Relaxed crystal structures

Tl2Zn3Te4 (Ibam), relaxed in r2SCAN+rVV10:
{"group": "Ibam", "cell": {"a": 6.136, "b": 12.009, "c": 14.584}, "sites": [["Tl", "8j", 0.2597, 0.3688, 0], ["Zn", "4b", 0.5, 0, 0.25], ["Zn", "8g", 0, 0.2338, 0.25], ["Te", "16k", 0.2646, 0.127, 0.1393]]}

BaZnO2 (Pbca), relaxed in r2SCAN+rVV10:
{"group": "Pbca", "cell": {"a": 5.417, "b": 10.931, "c": 16.8}, "sites": [["Ba", "8c", 0.7546, 0.0319, 0.0637], ["Ba", "8c", 0.8551, 0.2806, 0.1839], ["Zn", "8c", 0.2471, 0.0201, 0.1894], ["Zn", "8c", 0.3238, 0.2666, 0.0653], ["O", "8c", 0.66, 0.3042, 0.0282], ["O", "8c", 0.163, 0.4295, 0.091], ["O", "8c", 0.3992, 0.976, 0.2916], ["O", "8c", 0.3451, 0.1904, 0.1696]]}

Zn2NI (Pbca), relaxed in r2SCAN+rVV10:
{"group": "Pbca", "cell": {"a": 6.301, "b": 12.415, "c": 15.922}, "sites": [["I", "8c", 0.7541, -0.0031, 0.0648], ["I", "8c", 0.8718, 0.2498, 0.1872], ["N", "8c", 0.2632, 0.0048, 0.1876], ["N", "8c", 0.347, 0.2566, 0.0617], ["Zn", "8c", 0.6352, 0.2507, 0.0248], ["Zn", "8c", 0.3013, 0.3932, 0.1113], ["Zn", "8c", 0.5438, 0.9894, 0.2309], ["Zn", "8c", 0.2696, 0.1438, 0.137]]}

CaZnNI (Pbca), relaxed in r2SCAN+rVV10:
{"group": "Pbca", "cell": {"a": 7.12, "b": 11.907, "c": 18.423}, "sites": [["I", "8c", 0.7561, 0.9981, 0.0587], ["I", "8c", 0.835, 0.2421, 0.1961], ["N", "8c", 0.2751, 0.9993, 0.1796], ["N", "8c", 0.3062, 0.2507, 0.0663], ["Ca", "8c", 0.6271, 0.2484, 0.0384], ["Zn", "8c", 0.2625, 0.3747, 0.1233], ["Ca", "8c", 0.5869, 0.0108, 0.2194], ["Zn", "8c", 0.2662, 0.1247, 0.1215]]}

MgZn3N2I2 (Pbca), relaxed in r2SCAN+rVV10:
{"group": "Pbca", "cell": {"a": 6.224, "b": 12.75, "c": 16.369}, "sites": [["I", "8c", 0.7529, 0.9824, 0.0646], ["I", "8c", 0.8371, 0.2365, 0.1878], ["N", "8c", 0.2637, 0.9971, 0.1887], ["N", "8c", 0.3129, 0.2592, 0.0622], ["Zn", "8c", 0.5794, 0.2513, 0.0099], ["Zn", "8c", 0.293, 0.3943, 0.1095], ["Zn", "8c", 0.5393, 0.9799, 0.2347], ["Mg", "8c", 0.2525, 0.1484, 0.1493]]}

Mg2Zn2N2IBr (Pbca), relaxed in r2SCAN+rVV10:
{"group": "Pbca", "cell": {"a": 6.203, "b": 12.421, "c": 16.211}, "sites": [["I", "8c", 0.7493, 0.9949, 0.0685], ["Br", "8c", 0.871, 0.2375, 0.1897], ["N", "8c", 0.2421, 0.9892, 0.1875], ["N", "8c", 0.337, 0.246, 0.0589], ["Mg", "8c", 0.6585, 0.231, 0.0442], ["Zn", "8c", 0.2931, 0.3665, 0.1219], ["Zn", "8c", 0.5104, 0.9831, 0.2388], ["Mg", "8c", 0.1951, 0.1253, 0.1202]]}

Zn2AsI (Pna21), relaxed in r2SCAN:
{"group": "Pna2_1", "cell": {"a": 7.361, "b": 8.528, "c": 20.9}, "sites": [["As", "4a", 0.2515, 0.1235, 0], ["I", "4a", 0.2492, 0.6255, -0.0002], ["Zn", "4a", 0.2128, 0.0887, 0.112], ["Zn", "4a", 0.2718, 0.6637, 0.1376], ["As", "4a", 0.5795, 0.6251, 0.1671], ["I", "4a", 0.5785, 0.1242, 0.1671], ["Zn", "4a", 0.557, 0.5878, 0.2794], ["Zn", "4a", 0.6087, 0.1628, 0.304], ["As", "4a", 0.9171, 0.1252, 0.3331], ["I", "4a", 0.9172, 0.6249, 0.3339], ["Zn", "4a", 0.8945, 0.085, 0.445], ["Zn", "4a", 0.9402, 0.6646, 0.4711]]}

Zn2AsI (Pna21), relaxed in r2SCAN+rVV10:
{"group": "Pna2_1", "cell": {"a": 7.317, "b": 8.461, "c": 20.768}, "sites": [["As", "4a", 0.255, 0.1235, 0], ["I", "4a", 0.2509, 0.6257, 0.9997], ["Zn", "4a", 0.2155, 0.0897, 0.1123], ["Zn", "4a", 0.2715, 0.662, 0.1371], ["As", "4a", 0.5801, 0.6252, 0.167], ["I", "4a", 0.5789, 0.1242, 0.1672], ["Zn", "4a", 0.5576, 0.5887, 0.2795], ["Zn", "4a", 0.6075, 0.1617, 0.3036], ["As", "4a", 0.9164, 0.1251, 0.3331], ["I", "4a", 0.9162, 0.6249, 0.3338], ["Zn", "4a", 0.8931, 0.0858, 0.4454], ["Zn", "4a", 0.9362, 0.6635, 0.4705]]}

Zn2AsI (Pmmn), relaxed in r2SCAN+rVV10:
{"group": "Pmmn", "origin": 1, "cell": {"a": 4.161, "b": 4.084, "c": 12.081}, "sites": [["Zn", "2a", 0, 0, 0.9788], ["Zn", "2a", 0, 0, 0.2423], ["As", "2b", 0, 0.5, 0.1252], ["I", "2b", 0, 0.5, 0.6249]]}
